Relaxed structures from a DFT study of the aqueous cleavage of the Si-C bond of Si(OH)3-CH2SiH3 (a cluster model of SiC or SiCO) by HF2⁻; 1 further explicit water

They can include metastable forms and fragments. Learned potentials proposed many of the starting structures.

The reactants' complex (1 C, 2 F, 11 H, 4 O and 2 Si atoms, charge -1, singlet), relaxed in B3LYP-D4 in a continuum of water:
20
pbc="F F F"
O 1.215 -0.181 -0.669
Si -0.243 0.486 -0.291
O -1.313 0.287 -1.534
O -0.845 -0.216 1.077
C -0.002 2.292 -0.003
Si 1.239 2.794 1.307
F -2.365 -2.237 -1.486
F -1.301 -2.795 0.48
O 1.257 -2.889 -0.301
H 1.3 -1.166 -0.59
H -1.738 -0.594 -1.626
H -1.046 -1.18 1.013
H -0.979 2.735 0.259
H 0.308 2.754 -0.957
H 2.61 2.351 0.944
H 0.897 2.203 2.627
H 1.264 4.273 1.463
H -1.896 -2.536 -0.576
H 1.318 -3.392 -1.127
H 0.318 -2.987 -0.009

The products' complex (1 C, 2 F, 11 H, 4 O and 2 Si atoms, charge -1, singlet), relaxed in B3LYP-D4 in a continuum of water:
20
pbc="F F F"
O 1.72 1.145 -1.768
Si 0.587 0.002 -2.056
O 0.723 -1.248 -1.058
O -0.902 0.638 -2.136
C 1.766 0.777 1.952
Si -0.083 0.537 2.081
F 0.992 -0.45 -3.558
F -1.212 -2.631 -0.485
O -2.841 -0.728 -0.936
H 1.742 1.568 -0.897
H -0.091 -1.851 -0.814
H -1.664 0.168 -1.685
H 2.269 0.44 2.873
H 2.006 1.842 1.796
H -0.626 1.265 3.261
H -0.436 -0.899 2.235
H -0.778 1.056 0.875
H 2.174 0.203 1.106
H -2.271 -1.523 -0.695
H -3.075 -0.314 -0.092

An intermediate (1 C, 2 F, 11 H, 4 O and 2 Si atoms, charge -1, singlet), relaxed in B3LYP-D4 in a continuum of water:
20
pbc="F F F"
O 1.124 -0.676 -0.106
Si -0.057 0.225 0.768
O 0.493 1.284 1.958
O -0.264 -1.077 1.892
C -1.843 0.183 0.194
Si -2.133 -0.938 -1.269
F 0.281 1.545 -0.455
F 1.604 -3.059 -0.067
O 2.766 2.531 -0.856
H 1.5 -0.225 -0.876
H 0.746 2.152 1.612
H 0.537 -1.311 2.382
H -2.18 1.191 -0.094
H -2.491 -0.173 1.011
H -1.33 -0.517 -2.449
H -3.563 -0.935 -1.688
H -1.768 -2.347 -0.959
H 1.394 -2.078 -0.069
H 3.322 2.048 -0.227
H 1.862 2.177 -0.703
